Relaxed structures: Fd-3m MgRh2O4(111) on P63/mmc InGaO3(0001)

2 cells of MgRh2O4(111) on 6 of InGaO3(0001), with [1-10] along [01-10]; the film is strained by −4.6% and −4.6% in the plane and +4.5% along its normal. The learned potential PET-MAD placed the film on the substrate, for up to three pairs of terminations. DFT then relaxed up to 6 Å on each side of the interface, with the rest of the substrate held and the rest of the film rigid, and the same atoms of each slab alone.

The interface (18 Ga, 18 In, 20 Mg, 134 O and 40 Rh atoms), relaxed in r2SCAN+rVV10:
230
Lattice="-4.9823 -2.8765 0 4.9823 -8.6296 0 0 0 60.48" pbc="T T F"
O 1.264 -8.862 7.849
O -0.396 -5.986 7.849
O -2.057 -3.109 7.849
Ga 0.373 -7.459 8.549
Ga -1.288 -4.582 8.549
Ga -2.949 -1.706 8.549
O 0.043 -7.645 10.331
O -1.617 -4.769 10.331
O -3.278 -1.892 10.331
O 3.28 -7.694 10.413
O 1.619 -4.818 10.413
O -0.042 -1.941 10.413
In 3.279 -5.777 11.369
In 1.618 -2.9 11.369
In -0.042 -0.024 11.369
In 1.691 -8.611 11.525
In 0.03 -5.734 11.525
In -1.631 -2.858 11.525
O 0.01 -9.581 12.456
O 3.31 -9.593 12.532
O -1.651 -6.705 12.456
O 1.65 -6.716 12.532
O -3.312 -3.828 12.456
O -0.011 -3.84 12.532
Ga 0 -9.588 14.45
O 1.661 -8.629 14.45
Ga -1.661 -6.712 14.45
Ga 1.661 -6.712 14.45
O 0 -5.753 14.45
O 3.321 -5.753 14.45
Ga -3.322 -3.835 14.45
Ga 0 -3.835 14.45
O -1.661 -2.876 14.45
O 1.661 -2.876 14.45
Ga -1.661 -0.959 14.45
O 0 0 14.45
O 0 -9.588 16.405
O -1.661 -6.712 16.405
O 1.661 -6.712 16.405
O -3.322 -3.835 16.405
O 0 -3.835 16.405
O -1.661 -0.959 16.405
In 1.661 -8.629 17.456
In 0 -5.753 17.456
In 3.321 -5.753 17.456
In -1.661 -2.876 17.456
In 1.661 -2.876 17.456
In 0 0 17.456
O 0 -7.671 18.508
O 3.322 -7.671 18.508
O -1.661 -4.794 18.508
O 1.661 -4.794 18.508
O -3.321 -1.918 18.508
O 0 -1.918 18.508
O 1.661 -8.629 20.463
Ga 0 -7.671 20.463
Ga 3.322 -7.671 20.463
O 0 -5.753 20.463
O 3.321 -5.753 20.463
Ga -1.661 -4.794 20.463
Ga 1.661 -4.794 20.463
O -1.661 -2.876 20.463
O 1.661 -2.876 20.463
Ga -3.321 -1.918 20.463
Ga 0 -1.918 20.463
O 0 0 20.463
O 1.735 -10.472 22.394
O -0.022 -7.711 22.418
O 3.285 -7.621 22.426
O -1.647 -4.794 22.43
O -0.054 -1.983 22.368
O 1.699 -4.793 22.462
In 0.006 -11.452 23.149
In 0.062 -5.767 23.443
In 1.652 -8.592 23.51
In -1.698 -2.924 23.497
In 1.654 -2.88 23.473
In 3.322 -5.793 23.695
O -3.567 -3.821 24.347
O -1.556 -6.668 24.474
O -1.538 -0.978 24.537
O 0.106 -9.612 24.576
O 1.585 -6.784 24.633
O -0.03 -3.837 24.641
Ga -0.126 -1.234 25.709
O -1.615 -8.6 26.232
O -2.897 -5.389 26.207
Ga -1.779 -6.8 26.331
Ga -0.023 -9.576 26.575
O -4.422 -2.681 26.568
Rh 0.333 -3.315 26.711
Mg 1.993 -6.775 27.243
Mg -3.04 -3.825 27.488
O 1.011 -8.47 27.836
O -1.182 -3.865 28.067
O -1.318 -6.732 28.209
O 1.131 -5.294 28.206
O 3.745 -6.938 28.305
O 0.999 -2.548 28.405
O -1.369 -1.109 28.42
O -3.792 -2.612 28.853
Rh -0.515 -8.249 29.329
Rh -0.5 -5.302 29.338
Rh 1.945 -9.633 29.45
Rh 1.987 -3.916 29.409
Rh 4.412 -8.291 29.526
Rh -0.588 -2.529 29.526
O 0.25 -9.624 30.595
O 0.157 -6.744 30.609
O -2.118 -5.405 30.644
O 0.375 -3.986 30.632
O 2.95 -5.22 30.65
O 2.782 -8.26 30.757
O -2.223 -2.269 30.796
O 0.11 -1.127 30.81
Mg 1.917 -6.672 31.429
Mg -3.053 -3.9 31.428
Rh -1.357 -6.728 31.988
Rh -1.417 -0.971 32.068
Mg 0.268 -9.594 32.577
Mg 0.274 -3.845 32.597
O 2.046 -9.59 33.365
O 4.364 -8.259 33.363
O -0.613 -8.051 33.361
O 1.933 -6.715 33.439
O -0.618 -5.382 33.363
O -3.05 -3.839 33.439
O 2.046 -3.837 33.365
O -0.613 -2.298 33.361
Rh 2.762 -8.153 34.6
Rh 0.271 -6.717 34.6
Rh -2.22 -5.276 34.6
Rh 2.762 -5.278 34.597
Rh -2.22 -2.402 34.597
Rh 0.271 -0.964 34.6
O 1.159 -8.048 35.839
O -1.393 -6.717 35.757
O 3.476 -6.716 35.836
O 1.158 -5.381 35.837
O -1.506 -3.84 35.836
O -3.825 -2.505 35.837
O 1.159 -2.295 35.839
O -1.393 -0.964 35.757
Mg 0.273 -9.592 36.592
Mg 0.273 -3.839 36.592
Rh 1.932 -6.715 37.172
Rh -3.051 -3.838 37.172
Mg -1.392 -6.718 37.748
Mg -1.392 -0.965 37.748
O 2.708 -8.051 38.506
O 0.385 -6.714 38.51
O 2.703 -5.382 38.508
O -2.274 -5.175 38.506
O -2.279 -2.506 38.508
O 0.385 -0.961 38.51
O 0.272 -9.592 38.584
O 0.272 -3.839 38.584
Rh 1.102 -8.155 39.742
Rh 3.593 -6.717 39.744
Rh 1.102 -5.276 39.744
Rh -1.389 -3.841 39.744
Rh -3.881 -2.4 39.744
Rh 1.102 -2.402 39.742
O 1.929 -6.717 40.901
O -3.053 -3.84 40.901
O 1.816 -9.593 40.981
O -0.503 -8.258 40.981
O 4.481 -8.048 40.983
O -0.501 -5.172 40.983
O 1.816 -3.84 40.981
O -0.503 -2.505 40.981
Mg -1.388 -6.716 41.737
Mg -1.388 -0.963 41.737
Rh 0.271 -9.591 42.317
Rh 0.271 -3.838 42.317
Mg 1.93 -6.718 42.892
Mg -3.053 -3.841 42.892
O 1.042 -8.259 43.652
O -1.389 -6.715 43.729
O 3.706 -6.714 43.654
O 1.048 -5.175 43.65
O -1.276 -3.837 43.654
O 1.042 -2.506 43.652
O -3.935 -2.298 43.65
O -1.389 -0.962 43.729
Rh 1.932 -9.594 44.889
Rh -0.559 -8.153 44.889
Rh 4.423 -8.155 44.886
Rh -0.559 -5.278 44.886
Rh 1.932 -3.841 44.889
Rh -0.559 -2.4 44.889
O 0.268 -9.593 46.046
O 0.268 -3.84 46.046
O 2.819 -8.258 46.126
O 0.155 -6.716 46.126
O -2.164 -5.381 46.126
O 2.82 -5.172 46.128
O -2.162 -2.295 46.128
O 0.155 -0.963 46.126
Mg 1.933 -6.716 46.882
Mg -3.049 -3.839 46.882
Rh -1.388 -6.714 47.464
Rh -1.386 -0.961 47.467
Mg 0.281 -9.6 48.033
Mg 0.273 -3.837 48.035
O 2.056 -9.617 48.795
O 4.393 -8.271 48.793
O -0.605 -8.066 48.755
O 1.927 -6.705 48.833
O -0.647 -5.359 48.788
O -3.049 -3.833 48.849
O 2.05 -3.802 48.791
O -0.616 -2.289 48.818
Rh 2.761 -8.142 50.046
Rh 0.264 -6.725 50.039
Rh 2.778 -5.275 50.04
Rh -2.219 -2.392 50.048
Rh 0.271 -0.955 50.049
Rh -2.215 -5.279 50.051
O 1.155 -5.368 51.133
O -1.385 -0.961 51.144
O 1.162 -8.052 51.158
O -1.394 -6.705 51.155
O 3.466 -6.714 51.173
O -1.535 -3.829 51.309
O -3.81 -2.515 51.297
O 1.172 -2.27 51.308
Mg 0.241 -9.543 51.693
Mg 0.295 -3.878 51.743
Rh -3.055 -3.827 52.645

The strained slab of Fd-3m MgRh2O4(111) alone (20 Mg, 80 O and 40 Rh atoms), relaxed in r2SCAN+rVV10:
140
Lattice="-4.9823 -2.8765 0 4.9823 -8.6296 0 0 0 40.32" pbc="T T F"
Rh 0.273 -3.807 7.22
Mg -3.077 -3.767 8.116
Mg 1.935 -6.695 8.194
O 1.013 -5.097 8.583
O -1.27 -3.795 8.602
O 1.025 -2.471 8.598
O -1.401 -6.668 8.739
O -1.395 -0.926 8.738
O 1.04 -8.192 8.771
O 3.68 -6.667 8.773
O -3.927 -2.293 8.8
Rh 1.928 -9.543 9.839
Rh -0.569 -8.109 9.838
Rh 4.406 -8.112 9.839
Rh -0.571 -5.236 9.844
Rh 1.927 -3.794 9.844
Rh -0.57 -2.354 9.843
O 0.263 -3.797 11.043
O 0.263 -9.55 11.056
O 2.811 -8.211 11.132
O 0.138 -6.645 11.106
O -2.163 -5.348 11.092
O 2.793 -5.111 11.107
O -2.144 -2.263 11.11
O 0.14 -0.945 11.109
Mg 1.921 -6.667 11.876
Mg -3.058 -3.796 11.873
Rh -1.397 -6.671 12.444
Rh -1.395 -0.921 12.445
Mg 0.266 -9.55 13.005
Mg 0.265 -3.796 13.004
O 2.042 -9.545 13.783
O 4.36 -8.214 13.781
O -0.617 -8.006 13.779
O -0.622 -5.337 13.781
O 2.042 -3.792 13.783
O -0.617 -2.253 13.779
O 1.929 -6.67 13.857
O -3.053 -3.794 13.857
Rh 2.759 -8.108 15.018
Rh 0.268 -6.672 15.018
Rh -2.224 -5.231 15.018
Rh 2.759 -5.234 15.015
Rh -2.224 -2.357 15.015
Rh 0.268 -0.919 15.018
O -1.396 -6.672 16.175
O -1.396 -0.919 16.175
O 1.156 -8.004 16.257
O 3.473 -6.671 16.255
O 1.154 -5.336 16.255
O -1.51 -3.795 16.255
O -3.828 -2.46 16.255
O 1.156 -2.25 16.257
Mg 0.269 -9.547 17.011
Mg 0.269 -3.794 17.011
Rh 1.928 -6.67 17.59
Rh -3.055 -3.793 17.59
Mg -1.395 -6.673 18.166
Mg -1.395 -0.92 18.166
O 2.705 -8.006 18.924
O 0.381 -6.669 18.928
O 2.7 -5.337 18.926
O -2.278 -5.13 18.924
O -2.283 -2.461 18.926
O 0.381 -0.916 18.928
O 0.268 -9.547 19.002
O 0.268 -3.794 19.002
Rh 1.098 -8.11 20.16
Rh 3.589 -6.672 20.162
Rh 1.098 -5.231 20.162
Rh -1.393 -3.796 20.162
Rh -3.884 -2.355 20.162
Rh 1.098 -2.357 20.16
O 1.925 -6.672 21.32
O -3.057 -3.795 21.32
O 1.812 -9.548 21.399
O -0.507 -8.213 21.4
O 4.477 -8.003 21.401
O -0.505 -5.127 21.401
O 1.812 -3.795 21.399
O -0.507 -2.46 21.4
Mg -1.392 -6.671 22.155
Mg -1.392 -0.918 22.155
Rh 0.267 -9.546 22.735
Rh 0.267 -3.793 22.735
Mg 1.926 -6.673 23.311
Mg -3.056 -3.796 23.311
O 1.044 -10.883 24.069
O 1.039 -8.214 24.07
O -1.393 -6.67 24.147
O 3.703 -6.669 24.072
O 1.044 -5.13 24.069
O -1.28 -3.792 24.072
O 1.039 -2.461 24.07
O -1.393 -0.917 24.147
Rh 1.929 -9.549 25.307
Rh -0.563 -8.108 25.307
Rh 4.419 -8.11 25.305
Rh -0.563 -5.234 25.305
Rh 1.929 -3.796 25.307
Rh -0.563 -2.355 25.307
O 0.264 -9.548 26.464
O 2.815 -8.213 26.544
O 0.151 -6.671 26.544
O -2.167 -5.336 26.544
O 2.816 -5.127 26.546
O 0.264 -3.795 26.464
O -2.166 -2.251 26.546
O 0.151 -0.918 26.544
Mg 1.93 -6.671 27.3
Mg -3.053 -3.794 27.3
Rh -1.392 -6.669 27.882
Rh -1.389 -0.916 27.886
Mg 0.277 -9.555 28.451
Mg 0.269 -3.792 28.454
O 2.052 -9.572 29.213
O 4.39 -8.226 29.211
O -0.609 -8.021 29.173
O -0.65 -5.314 29.206
O 2.046 -3.757 29.209
O -0.62 -2.244 29.236
O 1.924 -6.661 29.251
O -3.053 -3.788 29.267
Rh 2.757 -8.097 30.464
Rh 0.26 -6.68 30.457
Rh -2.219 -5.234 30.47
Rh 2.774 -5.23 30.458
Rh -2.222 -2.347 30.466
Rh 0.267 -0.91 30.467
O 1.158 -8.007 31.576
O -1.398 -6.66 31.573
O 3.463 -6.669 31.591
O 1.151 -5.323 31.551
O -1.389 -0.916 31.562
O -1.539 -3.784 31.727
O -3.814 -2.47 31.715
O 1.168 -2.225 31.726
Mg 0.238 -9.498 32.111
Mg 0.292 -3.833 32.161
Rh -3.059 -3.782 33.063
